Relaxed surfaces of ZrCo3Ti2 (P-3m1)

Miller indices refer to the conventional cell with roughly a = 4.3 Å, c = 5.3 Å. A slab's termination, or an adsorbate's site, needn't be the most stable one. Unless it was free, the lattice is the bulk crystal's, which may come from another functional.

A (10-12) slab (12 Co, 8 Ti and 4 Zr atoms, net moment 1.5 μB), relaxed in RPBE:
24
Lattice="4.3524 0 0 0 9.2695 0 0 0 21.737" pbc="T T F"
Zr 0 2.984 7.489
Ti 0 6.097 7.464
Ti 0 9.175 7.679
Co 2.176 4.594 7.831
Co 2.176 7.633 7.757
Co 2.176 1.407 7.96
Co 0 7.43 9.327
Ti 2.176 6.039 9.614
Co 0 4.571 9.666
Co 0 1.672 9.831
Ti 2.176 3.053 9.799
Zr 2.176 9.093 9.938
Zr 0 6.527 11.799
Ti 0 3.298 11.938
Co 2.176 4.679 11.906
Ti 0 0.312 12.123
Co 2.176 1.78 12.071
Co 2.176 8.191 12.41
Co 0 4.944 13.777
Co 0 1.756 13.906
Co 0 7.988 13.98
Ti 2.176 6.446 14.058
Zr 2.176 3.367 14.248
Ti 2.176 0.254 14.273

A (10-12) slab with O added as an adsorbate (24 Co, 1 O, 16 Ti and 8 Zr atoms, net moment 3 μB), relaxed in RPBE with the first 24 atoms held:
49
Lattice="8.7048 0 0 0 9.2695 0 0 0 21.737" pbc="T T F"
Zr 0 2.984 6.238
Zr 4.352 2.984 6.238
Ti 0 6.097 6.213
Ti 4.352 6.097 6.213
Ti 0 9.173 6.428
Ti 4.352 9.173 6.428
Co 2.176 7.632 6.51
Co 6.529 7.632 6.51
Co 2.176 4.596 6.58
Co 6.529 4.596 6.58
Co 2.176 1.405 6.709
Co 6.529 1.405 6.709
Co 0 7.429 8.079
Co 4.352 7.429 8.079
Co 0 4.569 8.416
Co 4.352 4.569 8.416
Ti 2.176 6.036 8.366
Ti 6.529 6.036 8.366
Ti 2.176 3.051 8.549
Ti 6.529 3.051 8.549
Co 0 1.671 8.581
Co 4.352 1.671 8.581
Zr 2.176 9.091 8.688
Zr 6.529 9.091 8.688
Co 2.18 4.657 10.632
Zr 0.036 6.507 10.564
Zr 4.327 6.501 10.569
Ti 0.005 3.285 10.686
Ti 4.355 3.281 10.694
Co 6.529 4.691 10.663
Co 2.186 1.768 10.805
Co 6.527 1.758 10.812
Ti 0.009 0.296 10.872
Ti 4.351 0.288 10.875
Co 6.58 8.145 11.118
Co 2.167 8.177 11.134
Co 0.009 4.891 12.514
Co 4.367 4.927 12.538
Co 0.002 1.763 12.633
Co 4.369 1.721 12.656
Co 4.449 7.963 12.669
Ti 6.549 6.431 12.815
Co 8.58 7.972 12.803
Ti 6.539 0.222 13.01
Zr 2.193 3.342 12.979
Zr 6.519 3.345 12.996
Ti 2.128 6.488 12.96
Ti 2.133 0.168 13.101
O 1.431 7.905 14.035

A (10-12) slab with O added as an adsorbate (24 Co, 1 O, 16 Ti and 8 Zr atoms, net moment 3.2 μB), relaxed in RPBE with the first 24 atoms held:
49
Lattice="8.7048 0 0 0 9.2695 0 0 0 21.737" pbc="T T F"
Zr 0 2.984 6.238
Zr 4.352 2.984 6.238
Ti 0 6.097 6.213
Ti 4.352 6.097 6.213
Ti 0 9.173 6.428
Ti 4.352 9.173 6.428
Co 2.176 7.632 6.51
Co 6.529 7.632 6.51
Co 2.176 4.596 6.58
Co 6.529 4.596 6.58
Co 2.176 1.405 6.709
Co 6.529 1.405 6.709
Co 0 7.429 8.079
Co 4.352 7.429 8.079
Co 0 4.569 8.416
Co 4.352 4.569 8.416
Ti 2.176 6.036 8.366
Ti 6.529 6.036 8.366
Ti 2.176 3.051 8.549
Ti 6.529 3.051 8.549
Co 0 1.671 8.581
Co 4.352 1.671 8.581
Zr 2.176 9.091 8.688
Zr 6.529 9.091 8.688
Co 2.182 4.655 10.623
Zr 0.008 6.494 10.57
Zr 4.325 6.504 10.555
Ti 0.001 3.276 10.713
Ti 4.353 3.267 10.684
Co 6.561 4.685 10.68
Co 2.179 1.739 10.794
Co 6.523 1.751 10.809
Ti 4.341 0.278 10.861
Ti 8.703 0.284 10.855
Co 6.505 8.147 11.129
Co 2.159 8.151 11.111
Co 4.412 4.905 12.477
Co 4.364 1.715 12.647
Co 8.7 1.716 12.633
Co 8.513 4.938 12.629
Co 4.312 7.956 12.728
Co 8.687 8.013 12.695
Ti 6.491 6.417 12.801
Ti 2.178 0.218 12.993
Ti 6.509 0.222 12.995
Zr 6.485 3.326 13.013
Zr 2.17 3.36 13.038
Ti 2.153 6.425 12.951
O 1.306 5.012 13.908

A (10-12) slab with O added as an adsorbate (24 Co, 1 O, 16 Ti and 8 Zr atoms, net moment 4.2 μB), relaxed in RPBE with the first 24 atoms held:
49
Lattice="8.7048 0 0 0 9.2695 0 0 0 21.737" pbc="T T F"
Zr 0 2.984 6.238
Zr 4.352 2.984 6.238
Ti 0 6.097 6.213
Ti 4.352 6.097 6.213
Ti 0 9.173 6.428
Ti 4.352 9.173 6.428
Co 2.176 7.632 6.51
Co 6.529 7.632 6.51
Co 2.176 4.596 6.58
Co 6.529 4.596 6.58
Co 2.176 1.405 6.709
Co 6.529 1.405 6.709
Co 0 7.429 8.079
Co 4.352 7.429 8.079
Co 0 4.569 8.416
Co 4.352 4.569 8.416
Ti 2.176 6.036 8.366
Ti 6.529 6.036 8.366
Ti 2.176 3.051 8.549
Ti 6.529 3.051 8.549
Co 0 1.671 8.581
Co 4.352 1.671 8.581
Zr 2.176 9.091 8.688
Zr 6.529 9.091 8.688
Co 2.176 4.644 10.612
Zr 0.042 6.522 10.562
Zr 4.311 6.522 10.562
Ti 4.355 3.296 10.684
Ti 8.702 3.296 10.684
Co 6.529 4.692 10.66
Co 2.176 1.788 10.795
Co 6.529 1.779 10.812
Ti 0.013 0.31 10.87
Ti 4.339 0.31 10.87
Co 6.529 8.168 11.123
Co 2.176 8.2 11.171
Co 4.359 4.934 12.524
Co 8.698 4.934 12.524
Co 4.362 1.748 12.648
Co 8.695 1.748 12.648
Ti 6.529 6.432 12.804
Co 4.475 7.972 12.754
Co 8.582 7.972 12.754
Ti 6.529 0.246 13.008
Zr 2.176 3.359 12.965
Zr 6.529 3.36 12.999
Ti 2.176 6.497 12.973
Ti 2.176 0.205 13.121
O 2.176 7.917 14.191
